Relaxed structures from a DFT study of a stack of MoS2, WS2 and WS2 (bottom to top) in AbA CaC BcB stacking; sites lettered from the bottom, anions in capitals, strained to a common lattice

They can include metastable forms, forms that only their symmetry keeps from distorting, and reference structures, such as a clean host or a free molecule. Many lattices were held, and may come from another functional.

A free-standing sheet (1 Mo, 6 S and 2 W atoms), relaxed in r2SCAN+rVV10:
9
Lattice="2.7476 -1.5863 0 2.7476 1.5863 0 0 0 30" pbc="T T F"
S 0 0 7.193
Mo 1.832 0 8.751
S 0 0 10.309
S 3.663 0 13.422
W 0 0 14.987
S 3.663 0 16.552
S 1.832 0 19.684
W 3.663 0 21.249
S 1.832 0 22.814

A free-standing sheet (1 Mo, 6 S and 2 W atoms), relaxed in rev-vdW-DF2:
9
Lattice="2.7435 -1.584 0 2.7435 1.584 0 0 0 30" pbc="T T F"
S 0 0 7.233
Mo 1.829 0 8.803
S 0 0 10.373
S 3.658 0 13.404
W 0 0 14.985
S 3.658 0 16.564
S 1.829 0 19.613
W 3.658 0 21.194
S 1.829 0 22.773

A free-standing sheet (1 Mo, 6 S and 2 W atoms), relaxed in optB86b-vdW:
9
Lattice="2.7419 -1.583 0 2.7419 1.583 0 0 0 30" pbc="T T F"
S 0 0 7.212
Mo 1.828 0 8.782
S 0 0 10.352
S 3.656 0 13.403
W 0 0 14.984
S 3.656 0 16.564
S 1.828 0 19.634
W 3.656 0 21.215
S 1.828 0 22.795

A free-standing sheet (1 Mo, 6 S and 2 W atoms), relaxed in LDA:
9
Lattice="2.7085 -1.5637 0 2.7085 1.5637 0 0 0 30" pbc="T T F"
S 0 0 7.391
Mo 1.806 0 8.945
S 0 0 10.501
S 3.611 0 13.411
W 0 0 14.98
S 3.611 0 16.546
S 1.806 0 19.485
W 3.611 0 21.053
S 1.806 0 22.619
